Relaxed structures from a DFT study of the reaction Cl* + H* → HCl(g) (recombinative desorption) at the two atoms of one dimer (Si-Cl and Si-H) on otherwise clean Si(001)-2×1

They can include metastable forms and reference structures, such as a clean host or a free molecule. Learned potentials proposed many of the starting structures, and made any amorphous part.

A slab (ClH33Si112), relaxed in r2SCAN+rVV10 with the first 64 atoms held:
146
Lattice="15.3748 0 0 0 15.3748 0 0 0 22.5" pbc="T T F"
H 1.922 0.789 6
H 5.766 0.789 6
H 9.609 0.789 6
H 13.453 0.789 6
H 1.922 3.055 6
H 5.766 3.055 6
H 9.609 3.055 6
H 13.453 3.055 6
H 1.922 4.633 6
H 5.766 4.633 6
H 9.609 4.633 6
H 13.453 4.633 6
H 1.922 6.899 6
H 5.766 6.899 6
H 9.609 6.899 6
H 13.453 6.899 6
H 1.922 8.476 6
H 5.766 8.476 6
H 9.609 8.476 6
H 13.453 8.476 6
H 1.922 10.742 6
H 5.766 10.742 6
H 9.609 10.742 6
H 13.453 10.742 6
H 1.922 12.32 6
H 5.766 12.32 6
H 9.609 12.32 6
H 13.453 12.32 6
H 1.922 14.586 6
H 5.766 14.586 6
H 9.609 14.586 6
H 13.453 14.586 6
Si 1.922 1.922 6.968
Si 5.766 1.922 6.968
Si 9.609 1.922 6.968
Si 13.453 1.922 6.968
Si 1.922 5.766 6.968
Si 5.766 5.766 6.968
Si 9.609 5.766 6.968
Si 13.453 5.766 6.968
Si 1.922 9.609 6.968
Si 5.766 9.609 6.968
Si 9.609 9.609 6.968
Si 13.453 9.609 6.968
Si 1.922 13.453 6.968
Si 5.766 13.453 6.968
Si 9.609 13.453 6.968
Si 13.453 13.453 6.968
Si 0 1.922 8.327
Si 3.844 1.922 8.327
Si 7.687 1.922 8.327
Si 11.531 1.922 8.327
Si 0 5.766 8.327
Si 3.844 5.766 8.327
Si 7.687 5.766 8.327
Si 11.531 5.766 8.327
Si 0 9.609 8.327
Si 3.844 9.609 8.327
Si 7.687 9.609 8.327
Si 11.531 9.609 8.327
Si 0 13.453 8.327
Si 3.844 13.453 8.327
Si 7.687 13.453 8.327
Si 11.531 13.453 8.327
Si 3.861 0 9.688
Si 7.623 0 9.682
Si 11.545 0 9.687
Si 15.31 0 9.681
Si 3.904 3.841 9.679
Si 7.673 3.843 9.687
Si 11.588 3.845 9.688
Si 15.355 3.843 9.686
Si 3.859 7.687 9.684
Si 7.63 7.687 9.678
Si 11.561 7.687 9.677
Si 15.313 7.687 9.682
Si 3.904 11.533 9.679
Si 7.673 11.532 9.687
Si 11.588 11.53 9.688
Si 15.355 11.531 9.686
Si 1.89 0 10.94
Si 9.574 0 10.944
Si 1.951 3.844 10.939
Si 1.892 7.687 10.942
Si 9.592 7.687 10.922
Si 1.951 11.531 10.939
Si 9.634 3.849 10.958
Si 9.634 11.526 10.958
Si 5.74 0 11.146
Si 13.424 0 11.142
Si 5.79 3.835 11.133
Si 13.478 3.846 11.144
Si 5.742 7.687 11.132
Si 13.432 7.687 11.144
Si 5.79 11.54 11.133
Si 13.478 11.529 11.144
Si 1.923 1.923 12.266
Si 9.608 1.919 12.279
Si 1.924 5.764 12.267
Si 9.648 5.784 12.26
Si 1.924 9.611 12.267
Si 9.648 9.591 12.259
Si 1.923 13.453 12.266
Si 9.608 13.456 12.28
Si 5.75 5.759 12.529
Si 5.749 9.615 12.53
Si 5.768 1.922 12.557
Si 13.455 1.921 12.55
Si 13.449 5.765 12.554
Si 13.45 9.61 12.555
Si 5.768 13.453 12.556
Si 13.456 13.454 12.55
Si 7.793 5.796 13.745
Si 7.793 9.579 13.745
Si 0.109 1.814 13.803
Si 7.794 1.803 13.822
Si 3.736 2.03 13.803
Si 11.43 2.02 13.808
Si 3.737 5.655 13.804
Si 11.417 5.716 13.801
Si 0.107 5.871 13.799
Si 0.107 9.501 13.799
Si 3.736 9.722 13.804
Si 11.417 9.659 13.8
Si 3.737 13.346 13.804
Si 11.431 13.355 13.81
Si 0.109 13.559 13.803
Si 7.793 13.572 13.823
Si 2.85 0 14.536
Si 0.994 3.844 14.535
Si 8.727 3.81 14.539
Si 2.86 7.688 14.537
Si 0.994 11.529 14.536
Si 8.726 11.565 14.539
Si 10.539 0 14.552
Si 8.478 7.687 14.977
Si 10.882 7.687 14.984
Si 10.937 3.862 15.229
Si 10.936 11.512 15.228
Si 0.627 -0.001 15.263
Si 8.313 0 15.287
Si 3.218 3.842 15.266
Si 0.636 7.686 15.255
Si 3.218 11.534 15.267
H 11.345 7.688 16.402
Cl 7.666 7.689 16.89

A slab (ClH33Si112), relaxed in r2SCAN+rVV10 with the first 64 atoms held:
146
Lattice="15.3748 0 0 0 15.3748 0 0 0 22.5" pbc="T T F"
H 1.922 0.789 6
H 5.766 0.789 6
H 9.609 0.789 6
H 13.453 0.789 6
H 1.922 3.055 6
H 5.766 3.055 6
H 9.609 3.055 6
H 13.453 3.055 6
H 1.922 4.633 6
H 5.766 4.633 6
H 9.609 4.633 6
H 13.453 4.633 6
H 1.922 6.899 6
H 5.766 6.899 6
H 9.609 6.899 6
H 13.453 6.899 6
H 1.922 8.476 6
H 5.766 8.476 6
H 9.609 8.476 6
H 13.453 8.476 6
H 1.922 10.742 6
H 5.766 10.742 6
H 9.609 10.742 6
H 13.453 10.742 6
H 1.922 12.32 6
H 5.766 12.32 6
H 9.609 12.32 6
H 13.453 12.32 6
H 1.922 14.586 6
H 5.766 14.586 6
H 9.609 14.586 6
H 13.453 14.586 6
Si 1.922 1.922 6.968
Si 5.766 1.922 6.968
Si 9.609 1.922 6.968
Si 13.453 1.922 6.968
Si 1.922 5.766 6.968
Si 5.766 5.766 6.968
Si 9.609 5.766 6.968
Si 13.453 5.766 6.968
Si 1.922 9.609 6.968
Si 5.766 9.609 6.968
Si 9.609 9.609 6.968
Si 13.453 9.609 6.968
Si 1.922 13.453 6.968
Si 5.766 13.453 6.968
Si 9.609 13.453 6.968
Si 13.453 13.453 6.968
Si 0 1.922 8.327
Si 3.844 1.922 8.327
Si 7.687 1.922 8.327
Si 11.531 1.922 8.327
Si 0 5.766 8.327
Si 3.844 5.766 8.327
Si 7.687 5.766 8.327
Si 11.531 5.766 8.327
Si 0 9.609 8.327
Si 3.844 9.609 8.327
Si 7.687 9.609 8.327
Si 11.531 9.609 8.327
Si 0 13.453 8.327
Si 3.844 13.453 8.327
Si 7.687 13.453 8.327
Si 11.531 13.453 8.327
Si 3.909 0 9.682
Si 7.673 0 9.686
Si 11.595 0 9.682
Si 15.357 0 9.687
Si 3.862 3.843 9.685
Si 7.63 3.845 9.688
Si 11.545 3.842 9.687
Si 15.314 3.842 9.68
Si 3.906 7.687 9.681
Si 7.66 7.687 9.679
Si 11.59 7.687 9.678
Si 15.359 7.687 9.685
Si 3.862 11.532 9.685
Si 7.63 11.53 9.688
Si 11.545 11.532 9.686
Si 15.314 11.533 9.679
Si 1.954 0 10.94
Si 9.643 0 10.942
Si 1.892 3.843 10.939
Si 1.953 7.687 10.941
Si 9.63 7.687 10.924
Si 1.892 11.531 10.939
Si 9.584 3.848 10.958
Si 9.584 11.525 10.957
Si 5.794 0 11.142
Si 13.479 0 11.146
Si 5.738 3.845 11.143
Si 13.427 3.836 11.134
Si 5.787 7.688 11.143
Si 13.477 7.688 11.135
Si 5.738 11.53 11.143
Si 13.427 11.539 11.134
Si 1.921 1.922 12.266
Si 9.61 1.917 12.278
Si 1.922 5.764 12.267
Si 9.58 5.782 12.261
Si 1.922 9.61 12.267
Si 9.58 9.591 12.261
Si 1.921 13.452 12.266
Si 9.609 13.456 12.276
Si 13.466 5.76 12.534
Si 13.466 9.615 12.533
Si 5.763 1.921 12.55
Si 13.449 1.922 12.556
Si 5.766 5.764 12.551
Si 5.766 9.611 12.551
Si 5.763 13.454 12.551
Si 13.449 13.453 12.557
Si 3.734 1.816 13.803
Si 11.423 1.804 13.82
Si 0.107 2.029 13.803
Si 7.788 2.022 13.809
Si 0.108 5.654 13.802
Si 7.8 5.705 13.79
Si 11.427 5.804 13.759
Si 3.737 5.875 13.802
Si 3.737 9.503 13.801
Si 11.426 9.572 13.758
Si 0.108 9.72 13.802
Si 7.8 9.671 13.791
Si 0.107 13.345 13.803
Si 7.789 13.353 13.808
Si 3.735 13.562 13.803
Si 11.423 13.572 13.819
Si 0.993 -0.001 14.537
Si 2.851 3.847 14.537
Si 10.494 3.813 14.538
Si 0.989 7.687 14.532
Si 2.852 11.531 14.536
Si 10.493 11.564 14.537
Si 8.678 0.001 14.551
Si 8.342 7.688 14.95
Si 10.752 7.688 15.007
Si 8.283 3.863 15.232
Si 8.284 11.513 15.232
Si 3.216 0.002 15.263
Si 10.904 0.001 15.285
Si 0.627 3.841 15.263
Si 3.211 7.689 15.26
Si 0.628 11.532 15.263
H 11.286 7.688 16.397
Cl 7.597 7.686 16.889

A slab (ClH33Si112), relaxed in r2SCAN+rVV10 with the first 64 atoms held:
146
Lattice="15.3748 0 0 0 15.3748 0 0 0 25" pbc="T T F"
H 1.922 0.789 6
H 5.766 0.789 6
H 9.609 0.789 6
H 13.453 0.789 6
H 1.922 3.055 6
H 5.766 3.055 6
H 9.609 3.055 6
H 13.453 3.055 6
H 1.922 4.633 6
H 5.766 4.633 6
H 9.609 4.633 6
H 13.453 4.633 6
H 1.922 6.899 6
H 5.766 6.899 6
H 9.609 6.899 6
H 13.453 6.899 6
H 1.922 8.476 6
H 5.766 8.476 6
H 9.609 8.476 6
H 13.453 8.476 6
H 1.922 10.742 6
H 5.766 10.742 6
H 9.609 10.742 6
H 13.453 10.742 6
H 1.922 12.32 6
H 5.766 12.32 6
H 9.609 12.32 6
H 13.453 12.32 6
H 1.922 14.586 6
H 5.766 14.586 6
H 9.609 14.586 6
H 13.453 14.586 6
Si 1.922 1.922 6.968
Si 5.766 1.922 6.968
Si 9.609 1.922 6.968
Si 13.453 1.922 6.968
Si 1.922 5.766 6.968
Si 5.766 5.766 6.968
Si 9.609 5.766 6.968
Si 13.453 5.766 6.968
Si 1.922 9.609 6.968
Si 5.766 9.609 6.968
Si 9.609 9.609 6.968
Si 13.453 9.609 6.968
Si 1.922 13.453 6.968
Si 5.766 13.453 6.968
Si 9.609 13.453 6.968
Si 13.453 13.453 6.968
Si 0 1.922 8.327
Si 3.844 1.922 8.327
Si 7.687 1.922 8.327
Si 11.531 1.922 8.327
Si 0 5.766 8.327
Si 3.844 5.766 8.327
Si 7.687 5.766 8.327
Si 11.531 5.766 8.327
Si 0 9.609 8.327
Si 3.844 9.609 8.327
Si 7.687 9.609 8.327
Si 11.531 9.609 8.327
Si 0 13.453 8.327
Si 3.844 13.453 8.327
Si 7.687 13.453 8.327
Si 11.531 13.453 8.327
Si 3.908 0 9.682
Si 7.673 0 9.687
Si 11.596 0 9.682
Si 15.358 0 9.687
Si 3.862 3.843 9.685
Si 7.63 3.845 9.688
Si 11.545 3.842 9.687
Si 15.314 3.842 9.679
Si 3.906 7.687 9.681
Si 7.66 7.687 9.678
Si 11.591 7.687 9.678
Si 15.359 7.687 9.685
Si 3.862 11.532 9.684
Si 7.629 11.53 9.688
Si 11.545 11.532 9.687
Si 15.314 11.533 9.679
Si 1.954 -0.001 10.94
Si 9.644 0 10.942
Si 1.892 3.843 10.938
Si 1.953 7.688 10.942
Si 9.63 7.687 10.923
Si 1.892 11.531 10.939
Si 9.584 3.849 10.957
Si 9.584 11.525 10.957
Si 5.794 0 11.142
Si 13.479 0 11.146
Si 5.738 3.845 11.142
Si 13.427 3.836 11.134
Si 5.787 7.687 11.143
Si 13.477 7.688 11.135
Si 5.738 11.53 11.142
Si 13.427 11.539 11.134
Si 1.921 1.922 12.266
Si 9.61 1.918 12.278
Si 1.922 5.764 12.267
Si 9.579 5.783 12.261
Si 1.923 9.611 12.268
Si 9.58 9.592 12.261
Si 1.921 13.452 12.267
Si 9.61 13.456 12.276
Si 13.466 5.76 12.534
Si 13.466 9.616 12.534
Si 5.763 1.921 12.55
Si 13.45 1.922 12.556
Si 5.766 5.763 12.551
Si 5.766 9.611 12.55
Si 5.762 13.454 12.55
Si 13.45 13.453 12.557
Si 3.734 1.817 13.803
Si 11.425 1.804 13.82
Si 0.106 2.029 13.804
Si 7.788 2.022 13.809
Si 0.108 5.654 13.803
Si 7.801 5.704 13.79
Si 11.426 5.804 13.758
Si 3.737 5.874 13.802
Si 3.739 9.504 13.803
Si 11.426 9.572 13.759
Si 0.108 9.721 13.803
Si 7.8 9.67 13.79
Si 0.107 13.344 13.804
Si 7.788 13.353 13.807
Si 3.735 13.56 13.805
Si 11.423 13.571 13.819
Si 0.991 -0.001 14.537
Si 2.85 3.847 14.538
Si 10.494 3.812 14.537
Si 0.989 7.687 14.531
Si 2.852 11.531 14.539
Si 10.49 11.564 14.537
Si 8.678 0 14.55
Si 8.342 7.687 14.949
Si 10.751 7.688 15.005
Si 8.283 3.862 15.233
Si 8.279 11.513 15.231
Si 3.215 0.001 15.262
Si 10.905 0 15.284
Si 0.625 3.842 15.267
Si 3.21 7.688 15.258
Si 0.627 11.532 15.267
H 11.287 7.688 16.396
Cl 7.596 7.687 16.889
